Relaxed structures: K(110) on Ta-ended TaN(0001) (ε-TaN structure)

The metal film is strained to fit the substrate, and the learned potential PET-MAD placed it. DFT then relaxed the substrate's upper half and the film's two nearest planes, with the rest of the film rigid.

The interface (24 K, 45 N and 45 Ta atoms), relaxed in r2SCAN+rVV10:
114
Lattice="0 8.9876 0 -12.9725 4.4938 0 0 0 32.5422" pbc="T T F"
Ta 0 0 5.5
N -0.967 1.674 5.515
N -3.561 2.819 5.515
N -11.04 4.494 5.515
Ta -7.784 4.494 5.5
N -5.851 4.494 5.515
Ta -2.595 4.494 5.5
N -0.662 4.494 5.515
N -8.75 6.168 5.515
N -3.561 6.168 5.515
N -11.345 7.313 5.515
N -6.156 7.313 5.515
N -0.967 7.313 5.515
Ta -10.378 8.987 5.5
N -8.445 8.987 5.515
Ta -5.189 8.987 5.5
N -3.256 8.987 5.515
N -11.345 10.662 5.515
N -6.156 10.662 5.515
N -8.75 11.807 5.515
Ta -2.595 1.498 6.701
Ta -5.189 2.996 6.701
Ta 0 2.996 6.701
Ta -10.378 5.992 6.701
Ta -5.189 5.992 6.701
Ta 0 5.992 6.701
Ta -7.784 7.49 6.701
Ta -2.595 7.49 6.701
Ta -7.784 10.486 6.701
Ta -10.378 11.983 6.701
Ta 0 0 8.281
N -1.019 1.765 8.281
N -3.613 2.729 8.281
N -10.935 4.494 8.281
Ta -7.784 4.494 8.281
N -5.746 4.494 8.281
Ta -2.595 4.494 8.281
N -0.557 4.494 8.281
N -8.802 6.259 8.281
N -3.613 6.259 8.281
N -11.397 7.223 8.281
N -6.208 7.223 8.281
N -1.019 7.223 8.281
Ta -10.378 8.988 8.281
N -8.34 8.988 8.281
Ta -5.189 8.988 8.281
N -3.151 8.988 8.281
N -11.397 10.752 8.281
N -6.208 10.752 8.281
N -8.802 11.717 8.281
Ta -2.591 1.497 9.716
Ta -5.188 2.994 9.713
Ta 0 2.997 9.721
Ta -10.378 5.994 9.718
Ta -5.191 5.991 9.715
Ta 0.001 5.991 9.716
Ta -7.783 7.49 9.72
Ta -2.595 7.489 9.713
Ta -7.786 10.486 9.718
Ta -10.377 11.985 9.719
N -1.012 1.76 11.166
N -3.605 2.732 11.151
N -10.948 4.498 11.159
Ta -7.777 4.496 11.227
N -5.749 4.491 11.153
Ta -2.593 4.492 11.221
N -0.565 4.494 11.165
N -3.611 6.247 11.151
N -8.795 6.252 11.163
N -11.393 7.236 11.162
N -6.206 7.227 11.164
N -1.018 7.228 11.153
Ta -10.38 8.995 11.228
N -8.35 8.986 11.168
Ta -5.192 8.983 11.223
N -3.162 8.985 11.157
Ta -0.004 8.986 11.224
N -6.203 10.743 11.156
N -11.393 10.753 11.161
N -8.798 11.729 11.168
Ta -2.595 1.49 12.583
Ta -5.173 2.991 12.578
Ta -10.377 5.999 12.584
Ta -5.183 5.982 12.584
Ta -0.004 5.999 12.581
Ta -12.961 7.489 12.601
Ta -7.79 7.481 12.601
Ta -2.603 7.48 12.579
Ta -7.777 10.488 12.582
Ta -10.385 12.01 12.594
K -7.392 4.283 15.063
K -2.546 4.459 15.066
K -0.363 8.849 15.057
K -5.217 8.946 15.057
K -10.395 9.376 15.063
K -10.313 5.91 16.113
K -4.124 6.004 19.324
K -3.943 1.512 19.355
K -8.254 8.764 19.373
K -12.673 11.863 19.439
K -12.707 7.44 19.553
K -8.326 4.217 19.745
K -6.158 2.936 23.299
K -1.834 4.434 23.299
K -10.482 5.932 23.299
K -6.158 7.43 23.299
K -1.834 8.928 23.299
K -10.482 10.425 23.299
K -3.996 1.438 27.048
K -8.32 4.434 27.048
K -3.996 5.932 27.048
K -12.644 7.43 27.048
K -8.32 8.928 27.048
K -12.644 11.923 27.048

The strained film alone (24 K atoms), relaxed in r2SCAN+rVV10:
24
Lattice="0 8.9876 0 -12.9725 4.4938 0 0 0 32.5422" pbc="T T F"
K -5.91 8.165 15.613
K -1.433 9.056 15.619
K -6.317 3.678 15.652
K -1.859 4.536 15.739
K -10.186 6.039 15.739
K -10.411 10.446 15.79
K -4.014 1.565 19.333
K -4.084 6.055 19.461
K -12.655 7.431 19.481
K -8.298 8.738 19.52
K -12.704 11.911 19.491
K -8.377 4.219 19.588
K -6.158 2.936 23.299
K -1.834 4.434 23.299
K -10.482 5.932 23.299
K -6.158 7.43 23.299
K -1.834 8.928 23.299
K -10.482 10.425 23.299
K -3.996 1.438 27.048
K -8.32 4.434 27.048
K -3.996 5.932 27.048
K -12.644 7.43 27.048
K -8.32 8.928 27.048
K -12.644 11.923 27.048

The substrate's slab alone (45 N and 45 Ta atoms), relaxed in r2SCAN+rVV10:
90
Lattice="0 8.9876 0 -12.9725 4.4938 0 0 0 32.5422" pbc="T T F"
Ta 0 0 5.5
N -0.967 1.674 5.515
N -3.561 2.819 5.515
N -11.04 4.494 5.515
Ta -7.784 4.494 5.5
N -5.851 4.494 5.515
Ta -2.595 4.494 5.5
N -0.662 4.494 5.515
N -8.75 6.168 5.515
N -3.561 6.168 5.515
N -11.345 7.313 5.515
N -6.156 7.313 5.515
N -0.967 7.313 5.515
Ta -10.378 8.987 5.5
N -8.445 8.987 5.515
Ta -5.189 8.987 5.5
N -3.256 8.987 5.515
N -11.345 10.662 5.515
N -6.156 10.662 5.515
N -8.75 11.807 5.515
Ta -2.595 1.498 6.701
Ta -5.189 2.996 6.701
Ta 0 2.996 6.701
Ta -10.378 5.992 6.701
Ta -5.189 5.992 6.701
Ta 0 5.992 6.701
Ta -7.784 7.49 6.701
Ta -2.595 7.49 6.701
Ta -7.784 10.486 6.701
Ta -10.378 11.983 6.701
Ta 0 0 8.281
N -1.019 1.765 8.281
N -3.613 2.729 8.281
N -10.935 4.494 8.281
Ta -7.784 4.494 8.281
N -5.746 4.494 8.281
Ta -2.595 4.494 8.281
N -0.557 4.494 8.281
N -8.802 6.259 8.281
N -3.613 6.259 8.281
N -11.397 7.223 8.281
N -6.208 7.223 8.281
N -1.019 7.223 8.281
Ta -10.378 8.988 8.281
N -8.34 8.988 8.281
Ta -5.189 8.988 8.281
N -3.151 8.988 8.281
N -11.397 10.752 8.281
N -6.208 10.752 8.281
N -8.802 11.717 8.281
Ta -2.595 1.498 9.713
Ta -5.189 2.995 9.713
Ta -0.001 2.995 9.713
Ta -10.378 5.992 9.713
Ta -5.189 5.992 9.713
Ta 0 5.992 9.713
Ta -7.784 7.489 9.713
Ta -2.595 7.489 9.713
Ta -7.784 10.486 9.713
Ta -10.379 11.983 9.713
Ta 0 0 11.212
N -1.015 1.757 11.165
N -3.61 2.737 11.166
N -10.943 4.494 11.166
Ta -7.783 4.494 11.212
N -5.754 4.494 11.166
Ta -2.594 4.494 11.212
N -0.565 4.494 11.166
N -8.798 6.251 11.165
N -3.609 6.251 11.165
N -11.393 7.23 11.166
N -6.204 7.23 11.166
N -1.015 7.23 11.166
Ta -10.378 8.987 11.212
N -8.349 8.988 11.166
Ta -5.189 8.987 11.212
N -3.16 8.988 11.166
N -11.393 10.745 11.165
N -6.204 10.745 11.165
N -8.799 11.724 11.166
Ta -2.595 1.5 12.582
Ta -5.19 2.997 12.582
Ta -0.001 2.997 12.582
Ta -10.378 5.993 12.582
Ta -5.189 5.993 12.582
Ta 0 5.993 12.582
Ta -7.785 7.49 12.582
Ta -2.596 7.49 12.582
Ta -7.784 10.487 12.582
Ta -10.379 11.984 12.582

The strained film alone (24 K atoms), relaxed in r2SCAN+rVV10:
24
Lattice="0 8.9876 0 -12.9725 4.4938 0 0 0 32.5422" pbc="T T F"
K -6.231 2.935 14.842
K -1.907 4.433 14.842
K -10.555 5.931 14.842
K -6.231 7.429 14.842
K -1.907 8.926 14.842
K -10.555 10.424 14.842
K -4.072 1.452 18.689
K -8.397 4.448 18.689
K -4.072 5.946 18.689
K -12.721 7.444 18.689
K -8.397 8.942 18.689
K -12.721 11.938 18.689
K -6.233 2.944 22.392
K -1.909 4.442 22.392
K -10.558 5.94 22.392
K -6.233 7.438 22.392
K -1.909 8.936 22.392
K -10.558 10.434 22.392
K -4.071 1.446 26.141
K -8.396 4.442 26.141
K -4.071 5.94 26.141
K -12.72 7.438 26.141
K -8.396 8.936 26.141
K -12.72 11.931 26.141
